Relaxed crystal structures

MgCuAl3Sb4 (P-43m), relaxed in r2SCAN+rVV10:
{"group": "P-43m", "cell": {"a": 6.253}, "sites": [["Mg", "1a", 0, 0, 0], ["Cu", "1b", 0.5, 0.5, 0.5], ["Al", "3c", 0, 0.5, 0.5], ["Sb", "4e", 0.2527, 0.2527, 0.2527]]}

LaMgCuSb2 (P3m1), relaxed in r2SCAN:
{"group": "P3m1", "cell": {"a": 4.548, "c": 7.54}, "sites": [["La", "1a", 0, 0, 0], ["Sb", "1b", "1/3", "2/3", 0.2412], ["Sb", "1c", "2/3", "1/3", 0.7306], ["Mg", "1b", "1/3", "2/3", 0.6037], ["Cu", "1c", "2/3", "1/3", 0.3305]]}

CuSbSe2 (P3m1), relaxed in r2SCAN:
{"group": "P3m1", "cell": {"a": 4.061, "c": 6.588}, "sites": [["Sb", "1a", 0, 0, 0], ["Se", "1b", "1/3", "2/3", 0.292], ["Se", "1c", "2/3", "1/3", 0.7669], ["Cu", "1c", "2/3", "1/3", 0.4012]]}

CuSbSe2 (F-43m), relaxed in r2SCAN:
{"group": "F-43m", "cell": {"a": 11.622}, "sites": [["Cu", "16e", 0.0783, 0.0783, 0.0783], ["Sb", "16e", 0.6183, 0.6183, 0.6183], ["Se", "16e", 0.3784, 0.3784, 0.3784], ["Se", "16e", 0.8766, 0.8766, 0.8766]]}

Na2CuAlSb2 (P-4m2), relaxed in r2SCAN:
{"group": "P-4m2", "cell": {"a": 4.323, "c": 7.509}, "sites": [["Cu", "1a", 0, 0, 0], ["Al", "1b", 0.5, 0.5, 0], ["Sb", "2g", 0, 0.5, 0.2211], ["Na", "2g", 0, 0.5, 0.6542]]}

Na4CuAgSb2 (C2/m), relaxed in r2SCAN+rVV10:
{"group": "C2/m", "cell": {"a": 7.757, "b": 9.194, "c": 5.563, "beta": 92.33}, "sites": [["Cu", "2a", 0, 0, 0], ["Ag", "2c", 0, 0, 0.5], ["Sb", "4i", 0.2825, 0, 0.236], ["Na", "8j", 0.6472, 0.1771, 0.2512]]}
